Relaxed crystal structures

HfZnSi2 (P42/mmc), relaxed in r2SCAN:
{"group": "P4_2/mmc", "cell": {"a": 3.732, "c": 8.913}, "sites": [["Hf", "2c", 0, 0.5, 0], ["Zn", "2e", 0, 0, 0.25], ["Si", "2d", 0, 0.5, 0.5], ["Si", "2f", 0.5, 0.5, 0.25]]}

HfZnSi2 (P4/nmm), relaxed in r2SCAN:
{"group": "P4/nmm", "origin": 2, "cell": {"a": 3.707, "c": 9.12}, "sites": [["Hf", "2c", 0.25, 0.25, 0.2286], ["Zn", "2b", 0.75, 0.25, 0.5], ["Si", "2a", 0.75, 0.25, 0], ["Si", "2c", 0.25, 0.25, 0.6938]]}

HfZnSi2 (Pmm2), relaxed in r2SCAN:
{"group": "Pmm2", "cell": {"a": 3.688, "b": 3.7, "c": 9.386}, "sites": [["Si", "1a", 0, 0, 0.0089], ["Si", "1d", 0.5, 0.5, 0], ["Hf", "1c", 0.5, 0, 0.2289], ["Si", "1b", 0, 0.5, 0.3115], ["Si", "1d", 0.5, 0.5, 0.485], ["Hf", "1a", 0, 0, 0.5411], ["Zn", "1c", 0.5, 0, 0.7696], ["Zn", "1b", 0, 0.5, 0.7943]]}

HfZnSi2 (Pmma), relaxed in r2SCAN:
{"group": "Pmma", "cell": {"a": 3.664, "b": 3.688, "c": 92.781}, "sites": [["Si", "2e", 0.25, 0, 0.0084], ["Hf", "2f", 0.75, 0.5, 0.0165], ["Si", "2f", 0.25, 0.5, 0.0391], ["Si", "2e", 0.75, 0, 0.0391], ["Hf", "2e", 0.25, 0, 0.0617], ["Si", "2f", 0.75, 0.5, 0.0698], ["Si", "2f", 0.25, 0.5, 0.0865], ["Hf", "2e", 0.75, 0, 0.0947], ["Si", "2e", 0.25, 0, 0.1173], ["Si", "2f", 0.75, 0.5, 0.1172], ["Hf", "2f", 0.25, 0.5, 0.1399], ["Si", "2e", 0.75, 0, 0.148], ["Si", "2e", 0.25, 0, 0.1647], ["Hf", "2f", 0.75, 0.5, 0.1729], ["Si", "2f", 0.25, 0.5, 0.1955], ["Si", "2e", 0.75, 0, 0.1954], ["Hf", "2e", 0.25, 0, 0.2181], ["Si", "2f", 0.75, 0.5, 0.2263], ["Si", "2f", 0.25, 0.5, 0.243], ["Hf", "2e", 0.75, 0, 0.2511], ["Si", "2e", 0.25, 0, 0.2738], ["Si", "2f", 0.75, 0.5, 0.2737], ["Hf", "2f", 0.25, 0.5, 0.2963], ["Si", "2e", 0.75, 0, 0.3046], ["Si", "2e", 0.25, 0, 0.3214], ["Hf", "2f", 0.75, 0.5, 0.3293], ["Si", "2f", 0.25, 0.5, 0.3522], ["Si", "2e", 0.75, 0, 0.3521], ["Hf", "2e", 0.25, 0, 0.3746], ["Si", "2f", 0.75, 0.5, 0.383], ["Zn", "2f", 0.25, 0.5, 0.4021], ["Zn", "2e", 0.75, 0, 0.4021], ["Zn", "2e", 0.25, 0, 0.4239], ["Zn", "2f", 0.75, 0.5, 0.4241], ["Zn", "2f", 0.25, 0.5, 0.4457], ["Zn", "2e", 0.75, 0, 0.4457], ["Zn", "2e", 0.25, 0, 0.4675], ["Zn", "2f", 0.75, 0.5, 0.4674], ["Zn", "2f", 0.25, 0.5, 0.4892], ["Zn", "2e", 0.75, 0, 0.4892]]}

HfZnSi2 (P2/m), relaxed in r2SCAN:
{"group": "P2/m", "cell": {"a": 3.67, "b": 3.682, "c": 92.864, "beta": 90.81}, "sites": [["Hf", "2m", 0.1172, 0, 0.1258], ["Hf", "2m", 0.1721, 0, 0.2822], ["Hf", "2m", 0.228, 0, 0.4384], ["Hf", "2m", 0.2838, 0, 0.5946], ["Hf", "2m", 0.3396, 0, 0.7507], ["Hf", "2n", 0.1442, 0.5, 0.2041], ["Hf", "2n", 0.2, 0.5, 0.3603], ["Hf", "2n", 0.2559, 0.5, 0.5165], ["Hf", "2n", 0.3118, 0.5, 0.6726], ["Hf", "2n", 0.3672, 0.5, 0.8289], ["Zn", "2m", 0.0299, 0, 0.0767], ["Zn", "2m", 0.1557, 0, 0.9677], ["Zn", "2m", 0.2797, 0, 0.0108], ["Zn", "2m", 0.409, 0, 0.9016], ["Zn", "2m", 0.4295, 0, 0.0543], ["Zn", "2n", 0.0699, 0.5, 0.9457], ["Zn", "2n", 0.0948, 0.5, 0.0984], ["Zn", "2n", 0.2211, 0.5, 0.9893], ["Zn", "2n", 0.3453, 0.5, 0.0324], ["Zn", "2n", 0.4727, 0.5, 0.9236], ["Si", "2m", 0.1355, 0, 0.179], ["Si", "2m", 0.1523, 0, 0.2266], ["Si", "2m", 0.1912, 0, 0.3355], ["Si", "2m", 0.2081, 0, 0.3828], ["Si", "2m", 0.247, 0, 0.4916], ["Si", "2m", 0.264, 0, 0.539], ["Si", "2m", 0.3029, 0, 0.6478], ["Si", "2m", 0.3198, 0, 0.6952], ["Si", "2m", 0.3586, 0, 0.8042], ["Si", "2m", 0.3755, 0, 0.8517], ["Si", "2n", 0.1244, 0.5, 0.1482], ["Si", "2n", 0.1633, 0.5, 0.2573], ["Si", "2n", 0.1802, 0.5, 0.3048], ["Si", "2n", 0.2191, 0.5, 0.4136], ["Si", "2n", 0.236, 0.5, 0.4609], ["Si", "2n", 0.275, 0.5, 0.5697], ["Si", "2n", 0.2919, 0.5, 0.6171], ["Si", "2n", 0.3308, 0.5, 0.7259], ["Si", "2n", 0.3477, 0.5, 0.7733], ["Si", "2n", 0.3879, 0.5, 0.8826]]}

HfZnSi2 (Pmma), relaxed in r2SCAN:
{"group": "Pmma", "cell": {"a": 3.756, "b": 3.762, "c": 96.19}, "sites": [["Si", "2e", 0.25, 0, 0.0072], ["Si", "2f", 0.25, 0.5, 0.0216], ["Si", "2f", 0.75, 0.5, 0.036], ["Si", "2e", 0.75, 0, 0.0504], ["Si", "2e", 0.25, 0, 0.0648], ["Si", "2f", 0.25, 0.5, 0.0792], ["Si", "2f", 0.75, 0.5, 0.0936], ["Si", "2e", 0.75, 0, 0.1079], ["Si", "2e", 0.25, 0, 0.1222], ["Si", "2f", 0.25, 0.5, 0.1365], ["Si", "2f", 0.75, 0.5, 0.1519], ["Hf", "2e", 0.25, 0, 0.1593], ["Hf", "2f", 0.75, 0.5, 0.1799], ["Si", "2e", 0.25, 0, 0.1868], ["Si", "2e", 0.75, 0, 0.2027], ["Hf", "2f", 0.25, 0.5, 0.2094], ["Hf", "2e", 0.75, 0, 0.2307], ["Si", "2f", 0.25, 0.5, 0.2373], ["Si", "2f", 0.75, 0.5, 0.2534], ["Hf", "2e", 0.25, 0, 0.2601], ["Hf", "2f", 0.75, 0.5, 0.2813], ["Si", "2e", 0.25, 0, 0.288], ["Si", "2e", 0.75, 0, 0.3041], ["Hf", "2f", 0.25, 0.5, 0.3107], ["Hf", "2e", 0.75, 0, 0.332], ["Si", "2f", 0.25, 0.5, 0.3387], ["Si", "2f", 0.75, 0.5, 0.3548], ["Hf", "2e", 0.25, 0, 0.3613], ["Hf", "2f", 0.75, 0.5, 0.3827], ["Si", "2e", 0.25, 0, 0.3891], ["Zn", "2f", 0.25, 0.5, 0.4075], ["Zn", "2e", 0.75, 0, 0.4075], ["Zn", "2e", 0.25, 0, 0.4282], ["Zn", "2f", 0.75, 0.5, 0.4277], ["Zn", "2f", 0.25, 0.5, 0.4484], ["Zn", "2e", 0.75, 0, 0.4485], ["Zn", "2e", 0.25, 0, 0.4691], ["Zn", "2f", 0.75, 0.5, 0.4688], ["Zn", "2f", 0.25, 0.5, 0.4897], ["Zn", "2e", 0.75, 0, 0.4897]]}

Hf2ZnSi4 (Cmcm), relaxed in r2SCAN:
{"group": "Cmcm", "cell": {"a": 3.683, "b": 32.864, "c": 3.675}, "sites": [["Si", "4c", 0, 0.0236, 0.25], ["Hf", "4c", 0, 0.4536, 0.25], ["Si", "4c", 0, 0.6103, 0.25], ["Si", "4c", 0, 0.8898, 0.25], ["Hf", "4c", 0, 0.174, 0.25], ["Si", "4c", 0, 0.3039, 0.25], ["Zn", "4c", 0, 0.75, 0.25]]}

HfZnSi2 (C2/m), relaxed in r2SCAN:
{"group": "C2/m", "cell": {"a": 7.339, "b": 7.314, "c": 37.717, "beta": 92.79}, "sites": [["Hf", "4i", 0.0668, 0, 0.266], ["Hf", "4i", 0.1352, 0, 0.5408], ["Hf", "4i", 0.3648, 0, 0.4592], ["Hf", "4i", 0.4336, 0, 0.734], ["Hf", "8j", 0.0869, 0.25, 0.3477], ["Hf", "8j", 0.2113, 0.2482, 0.8459], ["Zn", "4i", 0.0754, 0, 0.03], ["Zn", "4i", 0.2277, 0, 0.9113], ["Zn", "4i", 0.2721, 0, 0.088], ["Zn", "4i", 0.4393, 0, 0.0299], ["Zn", "8j", 0.0211, 0.2501, 0.0842], ["Zn", "8j", 0.2425, 0.1841, 0.9692], ["Si", "4i", 0.0361, 0, 0.1325], ["Si", "4i", 0.1008, 0, 0.4034], ["Si", "4i", 0.1682, 0, 0.6729], ["Si", "4i", 0.1974, 0, 0.7902], ["Si", "4i", 0.3025, 0, 0.2098], ["Si", "4i", 0.3318, 0, 0.327], ["Si", "4i", 0.3992, 0, 0.5966], ["Si", "4i", 0.4695, 0, 0.8675], ["Si", "8j", 0.0526, 0.25, 0.2096], ["Si", "8j", 0.1199, 0.25, 0.4795], ["Si", "8j", 0.1491, 0.25, 0.5967], ["Si", "8j", 0.1784, 0.2499, 0.7142]]}
